Relaxed structures from a DFT study of the gas-phase reaction MoOF4 + Si(NH2)(OSiH3)3 → MoO(NH2)F3 + SiF(OSiH3)3; second reactant: a molecular model of an amino group on oxide, surface modeled: silicon oxynitride

They can include metastable forms and fragments. Learned potentials proposed many of the starting structures.

A free molecule (3 F, 2 H, 1 Mo, 1 N and 1 O atoms, singlet), relaxed in ωB97X-D3(BJ):
8
pbc="F F F"
Mo 0.403 0.424 -0.194
F 0.153 1.345 1.41
F 0.502 2.161 -0.857
F -0.116 0.076 -1.952
N -0.731 -0.974 0.427
H -0.368 -1.868 0.733
H -1.739 -0.931 0.5
O 1.896 -0.233 -0.068

The reactants' complex (4 F, 11 H, 1 Mo, 1 N, 4 O and 4 Si atoms, singlet), relaxed in ωB97X-D3(BJ):
25
pbc="F F F"
Mo -0.111 2.059 -2.177
F -0.409 0.563 -3.222
F 1.262 1.112 -1.335
F -1.81 2.643 -2.617
F -0.173 3.157 -0.69
O 0.782 2.978 -3.202
N -1.465 0.731 -0.687
H -2.086 0.208 -1.3
H -2.04 1.414 -0.201
Si -0.644 -0.332 0.45
O 0.277 0.575 1.401
Si 1.742 1.253 1.728
H 1.823 2.605 1.134
H 2.827 0.389 1.206
H 1.853 1.348 3.205
O 0.146 -1.452 -0.387
Si 1.462 -1.946 -1.247
H 1.477 -3.428 -1.189
H 2.702 -1.414 -0.637
H 1.343 -1.504 -2.654
O -1.787 -1.052 1.345
Si -1.79 -2.218 2.509
H -0.396 -2.494 2.945
H -2.394 -3.456 1.96
H -2.591 -1.737 3.66
